Relaxed point defects in ZnTiO3 (R-3)

Each is one defect in a periodic cell, named by the atoms that it adds and removes. Nearby atoms may have rearranged, and its site needn't be the most stable one. Unless it was free, the lattice is the bulk crystal's, which may come from another functional.

Ta in place of one Ti atom (O114TaTi37Zn38, charge +1), relaxed in r2SCAN:
190
Lattice="7.6066 10.2472 4.6247 12.6776 -1.4639 -4.6247 -5.0711 11.7111 -4.6247" pbc="T T T"
O 8.462 8.615 -8.14
O 5.767 10.322 -8.14
O 8.591 11.805 -8.14
Zn 7.609 10.247 -7.407
Zn 7.606 7.309 -6.572
Zn 5.063 11.716 -6.572
Zn 10.151 11.716 -6.572
O 9.291 4.556 -5.722
O 6.622 5.77 -5.719
O 11.692 5.766 -5.724
O 4.351 7.236 -5.736
O 9.439 7.25 -5.722
O 1.682 8.949 -5.724
O 6.734 8.945 -5.712
O 11.841 8.934 -5.736
O 9.168 10.142 -5.715
O 4.093 10.158 -5.722
O 1.835 11.634 -5.722
O 11.975 11.634 -5.719
O 6.914 11.653 -5.713
O 4.221 13.337 -5.718
O 9.285 13.334 -5.722
O 6.626 14.571 -5.736
O 11.692 14.552 -5.723
O 9.444 16.027 -5.724
Ti 7.607 4.389 -4.905
Ti 12.681 4.393 -4.91
Ti 4.999 8.746 -4.903
Ti 10.21 8.741 -4.904
Ti -0.002 8.78 -4.911
Ti 2.533 13.176 -4.905
Ti 12.679 13.177 -4.905
Ti 7.61 13.255 -4.904
Ti 10.14 17.57 -4.911
Ta 7.605 10.247 -4.365
Ti 12.674 1.47 -4.343
Ti 5.074 5.839 -4.337
Ti 10.139 5.84 -4.346
Ti -2.529 10.247 -4.343
Ti 2.523 10.258 -4.346
Ti 12.69 10.258 -4.338
Ti 5.055 14.645 -4.337
Ti 10.157 14.644 -4.346
Ti 12.675 19.025 -4.342
O 8.59 0.086 -3.522
O 10.996 1.299 -3.519
O 8.304 3.002 -3.525
O 13.376 3.006 -3.527
O 6.055 4.476 -3.52
O 11.121 4.477 -3.526
O 3.391 5.69 -3.526
O 8.462 5.686 -3.523
O 13.528 5.696 -3.53
O 0.704 7.394 -3.53
O 5.765 7.401 -3.533
O 10.848 7.396 -3.534
O 8.587 8.843 -3.505
O -1.55 8.871 -3.527
O 3.516 8.866 -3.534
O 13.66 8.876 -3.525
O 0.851 10.088 -3.526
O 5.899 10.101 -3.504
O 10.991 10.076 -3.534
O -1.839 11.786 -3.518
O 3.228 11.787 -3.523
O 8.332 11.799 -3.505
O 13.38 11.789 -3.52
O 0.983 13.266 -3.525
O 6.062 13.265 -3.532
O 11.129 13.269 -3.523
O -1.686 14.477 -3.523
O 3.383 14.477 -3.52
O 8.455 14.481 -3.534
O 13.532 14.474 -3.525
O 5.768 16.176 -3.525
O 10.847 16.177 -3.526
O 15.915 16.179 -3.523
O 8.588 17.652 -3.53
O 13.662 17.657 -3.518
O 10.993 18.865 -3.527
Zn 5.07 2.922 -2.687
Zn 10.134 2.922 -2.693
Zn 15.21 2.932 -2.692
Zn -2.531 7.32 -2.692
Zn 2.532 7.312 -2.687
Zn 7.591 7.277 -2.656
Zn 12.685 7.321 -2.687
Zn -0.001 11.721 -2.693
Zn 5.041 11.746 -2.657
Zn 10.187 11.719 -2.656
Zn 15.218 11.713 -2.687
Zn 2.531 16.106 -2.687
Zn 7.602 16.109 -2.687
Zn 12.686 16.098 -2.693
Zn 10.141 20.49 -2.692
Zn 12.687 4.412 -1.95
Zn 0.013 8.765 -1.95
Zn 10.119 17.565 -1.95
Zn 5.067 0.001 -1.938
Zn 2.53 4.387 -1.934
Zn 7.606 4.38 -1.929
Zn 5.059 8.779 -1.907
Zn 10.152 8.775 -1.907
Zn 15.22 8.783 -1.934
Zn 2.524 13.181 -1.929
Zn 7.608 13.187 -1.908
Zn 12.688 13.181 -1.929
Zn 17.749 13.172 -1.938
Zn 0.002 17.569 -1.938
Zn 5.068 17.574 -1.934
O 4.216 1.625 -1.097
O 1.549 2.837 -1.098
O 6.621 2.836 -1.097
O -0.701 4.316 -1.097
O 4.368 4.315 -1.098
O 9.44 4.312 -1.093
O 1.682 6.018 -1.102
O 6.754 6.012 -1.097
O 11.823 6.022 -1.104
O 16.898 6.019 -1.096
O 4.085 7.226 -1.101
O 9.157 7.227 -1.099
O 14.231 7.232 -1.102
O 1.839 8.709 -1.103
O 6.906 8.71 -1.105
O 11.983 8.709 -1.101
O 17.052 8.707 -1.097
O 4.216 10.414 -1.099
O 9.288 10.409 -1.106
O 14.364 10.41 -1.098
O 1.548 11.626 -1.094
O 6.625 11.622 -1.105
O 11.7 11.627 -1.097
O 16.768 11.623 -1.097
O 4.364 13.103 -1.097
O 9.446 13.1 -1.099
O 14.517 13.1 -1.097
O 1.68 14.806 -1.096
O 6.751 14.807 -1.101
O 11.829 14.803 -1.093
O 4.087 16.018 -1.098
O 9.157 16.011 -1.104
O 1.834 17.494 -1.097
O 6.905 17.492 -1.102
O 4.218 19.197 -1.097
O 6.623 20.407 -1.097
Ti 2.535 1.464 -0.281
Ti 5.067 5.852 -0.279
Ti 10.144 5.855 -0.28
Ti 2.534 10.246 -0.28
Ti 7.607 10.248 -0.277
Ti 12.683 10.247 -0.279
Ti 17.749 10.248 -0.281
Ti 5.069 14.644 -0.279
Ti 10.141 14.641 -0.281
Ti 2.535 19.031 -0.281
Ti 5.067 2.929 0.284
Ti 2.536 7.321 0.28
Ti 7.605 7.319 0.288
Ti 12.676 7.32 0.28
Ti 5.071 11.712 0.287
Ti 10.143 11.71 0.288
Ti 15.214 11.708 0.284
Ti 2.538 16.105 0.284
Ti 7.607 16.101 0.279
O 5.768 4.467 1.101
O 3.518 5.945 1.1
O 8.589 5.944 1.101
O 5.922 7.159 1.099
O 10.994 7.156 1.097
O 3.236 8.86 1.098
O 8.306 8.859 1.099
O 13.377 8.858 1.099
O 6.054 10.336 1.099
O 11.124 10.334 1.099
O 3.388 11.549 1.1
O 8.459 11.547 1.099
O 13.531 11.546 1.101
O 10.842 13.249 1.101
O 5.773 13.25 1.099
O 3.52 14.729 1.101
O 8.59 14.727 1.097
O 5.924 15.94 1.099
Zn 5.069 8.783 1.936
Zn 10.143 8.782 1.936
Zn 7.607 13.177 1.935
Zn 7.606 10.248 2.692
O 6.624 8.697 3.531
O 9.439 10.172 3.531
O 6.755 11.874 3.531

Ta in place of one Ti atom (O48TaTi15Zn16, atomic moments summing to 0.9 μB), loosely relaxed in HSE06:
80
Lattice="-5.0711 -8.7833 0 -10.1421 0 0 -5.0711 -2.9278 -9.2494" pbc="T T T"
Ti -15.212 -8.773 -8.962
Ti -10.151 -8.789 -8.958
Ti -12.665 -4.393 -8.96
Ti -7.611 -4.403 -8.974
O -9.162 -10.157 -8.151
O -14.232 -10.141 -8.172
O -16.894 -8.949 -8.164
O -9.447 -7.254 -8.172
O -14.524 -7.245 -8.152
O -11.688 -5.761 -8.158
O -6.621 -5.75 -8.157
O -14.341 -4.565 -8.156
O -9.284 -4.565 -8.172
O -11.975 -2.857 -8.158
O -6.931 -2.857 -8.174
O -11.82 -8.953 -8.146
Zn -5.091 -2.946 -7.403
Zn -12.688 -7.309 -7.315
Zn -7.6 -7.315 -7.311
Zn -10.12 -2.912 -7.326
Zn -17.759 -10.243 -6.566
Zn -12.674 -10.22 -6.56
Zn -10.128 -5.875 -6.596
Zn -15.206 -5.841 -6.527
O -5.884 -4.175 -5.753
O -8.647 -2.92 -5.752
O -15.943 -10.289 -5.714
O -10.824 -10.293 -5.704
O -13.544 -8.595 -5.711
O -8.468 -8.627 -5.714
O -16.194 -7.407 -5.708
O -11.125 -7.41 -5.73
O -8.319 -5.981 -5.727
O -13.358 -5.921 -5.696
O -10.961 -4.241 -5.724
O -13.626 -3.033 -5.697
Ti -15.229 -8.801 -4.908
Ti -10.127 -8.709 -4.897
Ti -12.58 -4.404 -4.883
Ti -7.729 -4.421 -4.875
Ta -5.087 -2.958 -4.395
Ti -10.059 -2.936 -4.38
Ti -12.707 -7.327 -4.346
Ti -7.576 -7.311 -4.341
O -11.822 -3.122 -3.554
O -11.69 -8.677 -3.535
O -6.609 -8.691 -3.528
O -14.347 -7.495 -3.514
O -9.281 -7.491 -3.537
O -11.978 -5.789 -3.539
O -6.896 -5.817 -3.517
O -9.185 -4.299 -3.452
O -4.095 -4.322 -3.501
O -6.783 -3.074 -3.518
O -9.45 -1.387 -3.533
O -4.361 -1.388 -3.526
Zn -10.151 -5.878 -2.677
Zn -5.08 -5.895 -2.656
Zn -2.492 -1.485 -2.711
Zn -7.627 -1.422 -2.667
Zn -15.217 -8.788 -1.927
Zn -10.134 -8.784 -1.924
Zn -12.656 -4.388 -1.925
Zn -7.632 -4.398 -1.918
O -13.369 -8.854 -1.081
O -8.296 -8.854 -1.097
O -5.928 -7.155 -1.075
O -11.005 -7.15 -1.096
O -13.66 -5.952 -1.086
O -8.597 -5.956 -1.085
O -10.833 -4.459 -1.071
O -5.776 -4.465 -1.088
O -8.463 -2.751 -1.077
O -3.398 -2.764 -1.098
O -11.126 -1.566 -1.094
O -6.054 -1.562 -1.095
Ti -12.673 -7.311 -0.28
Ti -7.62 -7.327 -0.283
Ti -10.138 -2.923 -0.275
Ti -5.071 -2.932 -0.291

S in place of one Ti atom (O48STi15Zn16, charge +2), loosely relaxed in r2SCAN:
80
Lattice="-5.0711 -8.7833 0 -10.1421 0 0 -5.0711 -2.9278 -9.2494" pbc="T T T"
Ti -10.177 -8.776 -8.967
Ti -12.651 -4.366 -8.967
Ti -7.596 -4.429 -8.967
Ti -15.213 -8.784 -8.932
O -9.453 -7.236 -8.172
O -11.684 -5.765 -8.167
O -9.293 -4.564 -8.171
O -14.244 -10.181 -8.139
O -9.165 -10.131 -8.143
O -11.83 -8.979 -8.108
O -16.911 -8.921 -8.142
O -14.488 -7.244 -8.143
O -6.591 -5.754 -8.106
O -14.334 -4.563 -8.148
O -6.93 -2.872 -8.149
O -12.006 -2.832 -8.108
Zn -5.072 -2.928 -7.452
Zn -12.66 -7.318 -7.32
Zn -7.622 -7.301 -7.323
Zn -10.151 -2.946 -7.324
Zn -12.692 -10.276 -6.567
Zn -17.765 -10.217 -6.565
Zn -15.178 -5.851 -6.566
Zn -10.142 -5.852 -6.603
O -15.934 -10.324 -5.688
O -13.514 -8.639 -5.688
O -8.464 -8.603 -5.708
O -16.188 -7.384 -5.692
O -11.109 -7.43 -5.725
O -13.359 -5.934 -5.706
O -8.29 -5.904 -5.724
O -11.026 -4.228 -5.723
O -8.605 -3.027 -5.712
O -10.786 -10.48 -5.646
O -5.815 -4.102 -5.649
O -13.826 -2.983 -5.649
Ti -15.214 -8.78 -4.893
Ti -10.136 -8.746 -4.869
Ti -12.656 -4.412 -4.866
Ti -7.641 -4.398 -4.871
S -5.072 -2.927 -4.545
Ti -12.708 -7.342 -4.334
Ti -7.572 -7.34 -4.336
Ti -10.145 -2.892 -4.335
O -4.301 -4.111 -3.713
O -6.483 -3.005 -3.712
O -4.434 -1.667 -3.714
O -11.674 -8.691 -3.513
O -6.639 -8.724 -3.516
O -9.3 -7.567 -3.505
O -14.378 -7.453 -3.518
O -6.924 -5.766 -3.517
O -12.043 -5.731 -3.507
O -9.082 -4.27 -3.505
O -11.833 -3.111 -3.514
O -9.41 -1.389 -3.519
Zn -10.142 -5.856 -2.67
Zn -5.085 -5.782 -2.693
Zn -7.537 -1.491 -2.695
Zn -2.593 -1.511 -2.694
Zn -15.21 -8.779 -1.923
Zn -10.176 -8.718 -1.838
Zn -12.607 -4.395 -1.839
Zn -7.645 -4.449 -1.839
O -8.314 -8.893 -1.133
O -13.375 -8.839 -1.078
O -5.94 -7.163 -1.079
O -11.025 -7.109 -1.093
O -8.615 -5.991 -1.098
O -13.69 -5.917 -1.136
O -10.786 -4.462 -1.095
O -5.796 -4.466 -1.115
O -8.423 -2.751 -1.134
O -3.374 -2.785 -1.117
O -11.11 -1.559 -1.083
O -6.043 -1.527 -1.117
Ti -7.621 -7.361 -0.286
Ti -12.711 -7.282 -0.285
Ti -10.098 -2.913 -0.286
Ti -5.071 -2.924 -0.309

S in place of one Ti atom (O48STi15Zn16), loosely relaxed in r2SCAN:
80
Lattice="-5.0711 -8.7833 0 -10.1421 0 0 -5.0711 -2.9278 -9.2494" pbc="T T T"
Ti -15.212 -8.785 -8.965
Ti -10.154 -8.794 -8.958
Ti -12.68 -4.375 -8.956
Ti -7.592 -4.401 -8.957
O -9.164 -10.164 -8.178
O -11.859 -8.91 -8.213
O -9.456 -7.246 -8.155
O -11.693 -5.754 -8.152
O -6.637 -5.813 -8.21
O -9.282 -4.56 -8.154
O -14.365 -4.545 -8.18
O -6.898 -2.854 -8.181
O -11.931 -2.839 -8.216
O -14.233 -10.17 -8.136
O -16.905 -8.936 -8.14
O -14.502 -7.242 -8.139
Zn -12.661 -7.312 -7.304
Zn -7.623 -7.308 -7.307
Zn -10.144 -2.945 -7.305
Zn -5.071 -2.928 -7.127
Zn -17.695 -10.183 -6.571
Zn -12.758 -10.229 -6.571
Zn -15.187 -5.934 -6.573
Zn -10.14 -5.854 -6.589
O -10.911 -10.136 -5.932
O -6.047 -4.383 -5.925
O -13.463 -3.049 -5.934
O -15.864 -10.325 -5.717
O -13.552 -8.576 -5.717
O -8.482 -8.649 -5.677
O -16.227 -7.446 -5.719
O -11.157 -7.343 -5.718
O -8.343 -5.987 -5.713
O -13.393 -5.896 -5.674
O -10.924 -4.233 -5.715
O -8.553 -3.018 -5.678
Ti -10.246 -8.79 -4.969
Ti -7.549 -4.471 -4.968
Ti -12.635 -4.296 -4.97
Ti -15.215 -8.781 -4.894
Ti -7.649 -7.38 -4.327
Ti -12.707 -7.255 -4.326
Ti -10.07 -2.939 -4.327
S -5.069 -2.925 -4.112
O -11.699 -8.693 -3.552
O -6.911 -5.786 -3.552
O -11.821 -3.091 -3.552
O -6.641 -8.731 -3.507
O -9.309 -7.542 -3.479
O -14.385 -7.45 -3.51
O -12.022 -5.738 -3.474
O -9.099 -4.29 -3.472
O -4.229 -4.12 -3.497
O -6.527 -3.06 -3.503
O -4.458 -1.597 -3.498
O -9.407 -1.387 -3.51
Zn -10.144 -5.859 -2.705
Zn -5.119 -5.858 -2.644
Zn -2.51 -1.502 -2.642
Zn -7.589 -1.423 -2.645
Zn -15.213 -8.779 -1.93
Zn -10.163 -8.723 -1.886
Zn -12.612 -4.401 -1.883
Zn -7.648 -4.44 -1.883
O -8.314 -8.882 -1.114
O -13.377 -8.845 -1.111
O -5.933 -7.16 -1.109
O -11.017 -7.118 -1.094
O -8.614 -5.983 -1.098
O -13.682 -5.92 -1.118
O -10.795 -4.464 -1.092
O -5.791 -4.458 -1.11
O -8.431 -2.758 -1.116
O -3.382 -2.785 -1.11
O -11.115 -1.555 -1.113
O -6.039 -1.535 -1.114
Ti -12.707 -7.307 -0.276
Ti -7.6 -7.347 -0.274
Ti -10.12 -2.903 -0.276
Ti -5.073 -2.922 -0.296

S in place of one Ti atom (O48STi15Zn16, charge +1, atomic moments summing to 0.9 μB), loosely relaxed in r2SCAN:
80
Lattice="-5.0711 -8.7833 0 -10.1421 0 0 -5.0711 -2.9278 -9.2494" pbc="T T T"
Ti -15.212 -8.782 -8.955
Ti -10.161 -8.79 -8.961
Ti -12.677 -4.371 -8.959
Ti -7.59 -4.402 -8.961
O -9.172 -10.154 -8.168
O -11.852 -8.933 -8.18
O -9.455 -7.243 -8.17
O -11.691 -5.757 -8.169
O -6.623 -5.795 -8.182
O -9.286 -4.563 -8.171
O -14.354 -4.544 -8.169
O -6.901 -2.865 -8.168
O -11.951 -2.836 -8.186
O -14.233 -10.169 -8.136
O -16.908 -8.936 -8.141
O -14.502 -7.241 -8.138
Zn -12.669 -7.311 -7.314
Zn -7.622 -7.313 -7.32
Zn -10.139 -2.94 -7.318
Zn -5.066 -2.926 -7.183
Zn -17.714 -10.203 -6.566
Zn -12.727 -10.239 -6.559
Zn -15.195 -5.903 -6.563
Zn -10.142 -5.853 -6.62
O -10.893 -10.239 -5.821
O -5.971 -4.317 -5.826
O -13.553 -3.011 -5.832
O -15.875 -10.329 -5.712
O -13.541 -8.584 -5.708
O -8.482 -8.64 -5.682
O -16.223 -7.438 -5.712
O -11.149 -7.359 -5.737
O -8.337 -5.973 -5.738
O -13.385 -5.9 -5.681
O -10.942 -4.232 -5.736
O -8.561 -3.027 -5.684
Ti -10.243 -8.764 -4.969
Ti -7.571 -4.488 -4.972
Ti -12.616 -4.311 -4.972
Ti -15.214 -8.784 -4.9
Ti -7.635 -7.385 -4.332
Ti -12.723 -7.26 -4.327
Ti -10.07 -2.922 -4.331
S -5.074 -2.924 -4.133
O -4.293 -4.1 -3.568
O -11.821 -3.104 -3.551
O -6.482 -3.013 -3.567
O -4.442 -1.664 -3.566
O -11.689 -8.685 -3.549
O -6.641 -8.731 -3.508
O -9.316 -7.565 -3.492
O -14.389 -7.449 -3.509
O -6.921 -5.78 -3.55
O -12.036 -5.72 -3.488
O -9.078 -4.284 -3.488
O -9.404 -1.386 -3.509
Zn -10.145 -5.859 -2.709
Zn -5.142 -5.873 -2.631
Zn -2.478 -1.513 -2.631
Zn -7.594 -1.394 -2.629
Zn -15.213 -8.778 -1.91
Zn -10.163 -8.697 -1.869
Zn -7.668 -4.453 -1.868
Zn -12.593 -4.414 -1.868
O -8.314 -8.892 -1.122
O -13.376 -8.84 -1.102
O -5.939 -7.159 -1.1
O -11.027 -7.104 -1.095
O -8.619 -5.999 -1.098
O -13.689 -5.918 -1.123
O -10.781 -4.462 -1.095
O -5.802 -4.455 -1.134
O -8.422 -2.754 -1.121
O -3.38 -2.794 -1.133
O -11.11 -1.56 -1.103
O -6.029 -1.529 -1.135
Ti -7.61 -7.357 -0.267
Ti -12.71 -7.297 -0.27
Ti -10.108 -2.91 -0.27
Ti -5.071 -2.926 -0.307

S in place of one Ti atom (O48STi15Zn16, charge +2), loosely relaxed in HSE06:
80
Lattice="-5.0711 -8.7833 0 -10.1421 0 0 -5.0711 -2.9278 -9.2494" pbc="T T T"
Ti -10.181 -8.774 -8.966
Ti -12.654 -4.36 -8.967
Ti -7.593 -4.424 -8.967
Ti -15.213 -8.781 -8.932
O -14.242 -10.167 -8.15
O -9.167 -10.118 -8.155
O -16.902 -8.931 -8.152
O -14.498 -7.247 -8.151
O -9.461 -7.24 -8.176
O -11.682 -5.749 -8.176
O -14.326 -4.569 -8.155
O -9.284 -4.573 -8.178
O -6.937 -2.876 -8.154
O -11.824 -8.984 -8.115
O -6.593 -5.744 -8.116
O -12.01 -2.836 -8.115
Zn -5.071 -2.927 -7.458
Zn -12.661 -7.314 -7.33
Zn -7.617 -7.306 -7.331
Zn -10.147 -2.943 -7.33
Zn -12.696 -10.277 -6.561
Zn -17.767 -10.217 -6.562
Zn -15.18 -5.852 -6.56
Zn -10.144 -5.853 -6.592
O -15.927 -10.321 -5.681
O -13.522 -8.629 -5.68
O -8.472 -8.597 -5.698
O -16.189 -7.399 -5.682
O -11.11 -7.448 -5.713
O -13.353 -5.929 -5.699
O -8.279 -5.897 -5.718
O -11.038 -4.218 -5.712
O -8.603 -3.042 -5.701
O -10.782 -10.489 -5.636
O -5.812 -4.09 -5.637
O -13.835 -2.987 -5.636
Ti -15.213 -8.785 -4.894
Ti -10.135 -8.755 -4.869
Ti -12.659 -4.413 -4.869
Ti -7.636 -4.402 -4.871
S -5.071 -2.925 -4.559
Ti -12.712 -7.338 -4.335
Ti -7.571 -7.335 -4.337
Ti -10.144 -2.886 -4.337
O -4.312 -4.093 -3.729
O -6.464 -3.004 -3.729
O -4.44 -1.685 -3.726
O -11.673 -8.678 -3.524
O -6.64 -8.711 -3.527
O -9.295 -7.577 -3.517
O -14.37 -7.461 -3.526
O -6.932 -5.769 -3.524
O -12.055 -5.731 -3.515
O -9.077 -4.257 -3.516
O -11.825 -3.119 -3.524
O -9.419 -1.394 -3.526
Zn -10.141 -5.855 -2.676
Zn -5.087 -5.781 -2.702
Zn -7.535 -1.49 -2.703
Zn -2.591 -1.513 -2.701
Zn -15.213 -8.782 -1.915
Zn -10.178 -8.716 -1.83
Zn -7.647 -4.452 -1.83
Zn -12.603 -4.395 -1.828
O -8.306 -8.889 -1.125
O -13.367 -8.833 -1.071
O -5.948 -7.157 -1.07
O -11.033 -7.102 -1.084
O -8.615 -6.004 -1.087
O -13.691 -5.929 -1.125
O -10.776 -4.457 -1.086
O -5.789 -4.463 -1.109
O -3.381 -2.779 -1.106
O -8.43 -2.744 -1.124
O -11.11 -1.573 -1.072
O -6.043 -1.538 -1.107
Ti -7.617 -7.365 -0.282
Ti -12.711 -7.288 -0.281
Ti -10.098 -2.913 -0.282
Ti -5.072 -2.929 -0.305

S in place of one Ti atom (O48STi15Zn16, charge +1, atomic moments summing to 0.9 μB), loosely relaxed in HSE06:
80
Lattice="-5.0711 -8.7833 0 -10.1421 0 0 -5.0711 -2.9278 -9.2494" pbc="T T T"
Ti -15.211 -8.783 -8.953
Ti -10.162 -8.793 -8.962
Ti -12.674 -4.371 -8.96
Ti -7.589 -4.406 -8.962
O -9.172 -10.143 -8.174
O -11.841 -8.938 -8.187
O -9.463 -7.245 -8.185
O -6.623 -5.786 -8.188
O -11.686 -5.749 -8.182
O -14.342 -4.551 -8.175
O -9.279 -4.57 -8.183
O -6.916 -2.871 -8.177
O -11.962 -2.841 -8.192
O -14.23 -10.16 -8.144
O -16.898 -8.945 -8.146
O -14.512 -7.243 -8.146
Zn -12.67 -7.31 -7.325
Zn -7.621 -7.317 -7.329
Zn -10.139 -2.939 -7.328
Zn -5.071 -2.928 -7.18
Zn -17.712 -10.203 -6.554
Zn -12.728 -10.236 -6.55
Zn -15.195 -5.905 -6.552
Zn -10.142 -5.853 -6.62
O -10.883 -10.226 -5.813
O -5.99 -4.316 -5.817
O -13.548 -3.028 -5.824
O -15.861 -10.325 -5.703
O -13.551 -8.573 -5.702
O -8.493 -8.633 -5.676
O -16.227 -7.449 -5.703
O -11.152 -7.363 -5.736
O -8.33 -5.975 -5.733
O -13.372 -5.894 -5.674
O -10.943 -4.226 -5.733
O -8.562 -3.036 -5.679
Ti -10.248 -8.753 -4.973
Ti -7.579 -4.493 -4.977
Ti -12.604 -4.311 -4.977
Ti -15.214 -8.782 -4.902
Ti -7.637 -7.391 -4.334
Ti -12.722 -7.258 -4.331
Ti -10.066 -2.924 -4.333
S -5.075 -2.924 -4.125
O -11.685 -8.669 -3.556
O -6.937 -5.784 -3.56
O -4.296 -4.1 -3.584
O -11.809 -3.114 -3.559
O -6.48 -3.011 -3.581
O -4.444 -1.666 -3.581
O -6.639 -8.721 -3.518
O -9.306 -7.569 -3.494
O -14.375 -7.457 -3.518
O -12.044 -5.726 -3.492
O -9.078 -4.274 -3.492
O -9.416 -1.391 -3.52
Zn -10.143 -5.857 -2.712
Zn -5.15 -5.889 -2.635
Zn -2.466 -1.514 -2.634
Zn -7.601 -1.379 -2.633
Zn -15.213 -8.779 -1.905
Zn -10.161 -8.691 -1.852
Zn -7.674 -4.452 -1.853
Zn -12.589 -4.418 -1.854
O -8.298 -8.886 -1.111
O -13.37 -8.835 -1.09
O -5.947 -7.158 -1.091
O -11.036 -7.096 -1.084
O -8.621 -6.008 -1.085
O -13.691 -5.933 -1.116
O -10.77 -4.458 -1.082
O -5.793 -4.454 -1.13
O -3.387 -2.79 -1.129
O -8.437 -2.742 -1.114
O -11.11 -1.568 -1.094
O -6.032 -1.536 -1.131
Ti -7.609 -7.352 -0.264
Ti -12.709 -7.297 -0.265
Ti -10.112 -2.907 -0.266
Ti -5.072 -2.924 -0.317

S in place of one Ti atom (O48STi15Zn16), relaxed in HSE06:
80
Lattice="-5.0711 -8.7833 0 -10.1421 0 0 -5.0711 -2.9278 -9.2494" pbc="T T T"
Ti -15.211 -8.782 -8.967
Ti -10.153 -8.793 -8.96
Ti -12.681 -4.375 -8.957
Ti -7.593 -4.397 -8.958
O -9.162 -10.152 -8.187
O -16.895 -8.942 -8.151
O -11.851 -8.917 -8.224
O -9.463 -7.251 -8.161
O -6.636 -5.802 -8.221
O -11.691 -5.744 -8.16
O -14.356 -4.552 -8.188
O -9.274 -4.567 -8.161
O -6.91 -2.859 -8.189
O -11.939 -2.843 -8.225
O -14.233 -10.159 -8.148
O -14.511 -7.246 -8.148
Zn -12.662 -7.312 -7.312
Zn -7.621 -7.31 -7.313
Zn -10.144 -2.944 -7.312
Zn -5.071 -2.927 -7.113
Zn -17.692 -10.179 -6.566
Zn -12.762 -10.228 -6.565
Zn -15.185 -5.936 -6.566
Zn -10.141 -5.854 -6.585
O -10.907 -10.109 -5.933
O -6.074 -4.391 -5.929
O -13.442 -3.064 -5.934
O -15.852 -10.32 -5.711
O -13.561 -8.566 -5.709
O -8.49 -8.647 -5.665
O -16.227 -7.46 -5.71
O -11.165 -7.345 -5.711
O -8.34 -5.993 -5.709
O -13.386 -5.89 -5.664
O -10.921 -4.225 -5.708
O -8.551 -3.027 -5.667
Ti -10.255 -8.781 -4.975
Ti -7.551 -4.486 -4.974
Ti -12.622 -4.294 -4.975
Ti -15.214 -8.783 -4.893
Ti -7.652 -7.383 -4.328
Ti -12.71 -7.248 -4.325
Ti -10.064 -2.937 -4.327
S -5.072 -2.927 -4.116
O -11.7 -8.682 -3.562
O -6.919 -5.791 -3.561
O -11.812 -3.096 -3.562
O -6.641 -8.722 -3.516
O -14.377 -7.456 -3.516
O -9.299 -7.549 -3.481
O -12.032 -5.743 -3.476
O -9.099 -4.275 -3.476
O -4.241 -4.092 -3.501
O -6.499 -3.064 -3.505
O -4.479 -1.623 -3.501
O -9.412 -1.39 -3.517
Zn -10.142 -5.856 -2.711
Zn -5.122 -5.861 -2.65
Zn -2.506 -1.505 -2.649
Zn -7.589 -1.418 -2.648
Zn -15.214 -8.782 -1.92
Zn -10.163 -8.721 -1.875
Zn -12.613 -4.403 -1.875
Zn -7.651 -4.44 -1.874
O -8.304 -8.88 -1.107
O -13.369 -8.842 -1.103
O -5.94 -7.155 -1.103
O -11.025 -7.109 -1.087
O -8.615 -5.993 -1.088
O -13.683 -5.932 -1.109
O -10.787 -4.46 -1.085
O -5.783 -4.454 -1.102
O -8.44 -2.751 -1.107
O -3.391 -2.779 -1.101
O -11.117 -1.567 -1.105
O -6.038 -1.546 -1.103
Ti -12.707 -7.31 -0.275
Ti -7.599 -7.348 -0.274
Ti -10.121 -2.903 -0.275
Ti -5.072 -2.926 -0.294

Nb in place of one Ti atom (NbO48Ti15Zn16, charge -1), loosely relaxed in r2SCAN:
80
Lattice="-5.0711 -8.7833 0 -10.1421 0 0 -5.0711 -2.9278 -9.2494" pbc="T T T"
Ti -15.219 -8.78 -8.975
Ti -10.149 -8.779 -8.963
Ti -12.665 -4.403 -8.965
Ti -7.62 -4.397 -8.991
O -14.239 -10.162 -8.164
O -9.166 -10.166 -8.157
O -16.906 -8.938 -8.157
O -11.833 -8.946 -8.155
O -14.509 -7.253 -8.158
O -9.444 -7.248 -8.155
O -6.635 -5.778 -8.197
O -14.359 -4.567 -8.177
O -9.294 -4.559 -8.16
O -11.971 -2.85 -8.16
O -6.922 -2.846 -8.183
O -11.692 -5.772 -8.142
Zn -5.076 -2.951 -7.387
Zn -12.662 -7.32 -7.299
Zn -7.604 -7.291 -7.295
Zn -10.129 -2.932 -7.297
Zn -17.738 -10.239 -6.562
Zn -12.695 -10.236 -6.564
Zn -15.175 -5.897 -6.597
Zn -10.101 -5.868 -6.53
O -5.909 -4.267 -5.933
O -13.596 -3.027 -5.76
O -15.912 -10.32 -5.737
O -10.858 -10.319 -5.748
O -13.54 -8.617 -5.724
O -8.458 -8.633 -5.733
O -16.179 -7.402 -5.736
O -11.116 -7.414 -5.723
O -8.283 -5.958 -5.731
O -13.355 -5.938 -5.746
O -10.967 -4.235 -5.745
O -8.585 -2.974 -5.71
Ti -15.236 -8.787 -4.899
Ti -10.116 -8.779 -4.871
Ti -12.638 -4.382 -4.925
Ti -7.528 -4.314 -4.83
Ti -12.692 -7.316 -4.364
Ti -7.628 -7.265 -4.389
Nb -5.195 -3.051 -4.416
Ti -10.12 -2.946 -4.348
O -11.724 -8.677 -3.528
O -6.642 -8.674 -3.545
O -14.367 -7.484 -3.527
O -9.3 -7.459 -3.53
O -11.986 -5.775 -3.539
O -6.894 -5.75 -3.518
O -4.092 -4.377 -3.523
O -9.226 -4.32 -3.511
O -11.844 -3.089 -3.543
O -9.494 -1.371 -3.51
O -4.415 -1.33 -3.488
O -6.918 -3.011 -3.377
Zn -2.564 -1.45 -2.754
Zn -10.169 -5.867 -2.695
Zn -5.089 -5.903 -2.66
Zn -7.681 -1.378 -2.657
Zn -15.248 -8.788 -1.951
Zn -10.155 -8.807 -1.953
Zn -12.677 -4.389 -1.95
Zn -7.638 -4.37 -1.931
O -13.399 -8.852 -1.095
O -8.312 -8.855 -1.112
O -10.999 -7.169 -1.102
O -5.927 -7.16 -1.097
O -13.662 -5.94 -1.095
O -8.596 -5.936 -1.099
O -10.852 -4.476 -1.099
O -5.781 -4.474 -1.09
O -8.475 -2.761 -1.072
O -3.4 -2.767 -1.115
O -11.142 -1.556 -1.121
O -6.064 -1.548 -1.069
Ti -12.681 -7.319 -0.279
Ti -7.621 -7.324 -0.291
Ti -10.16 -2.919 -0.291
Ti -5.077 -2.93 -0.279
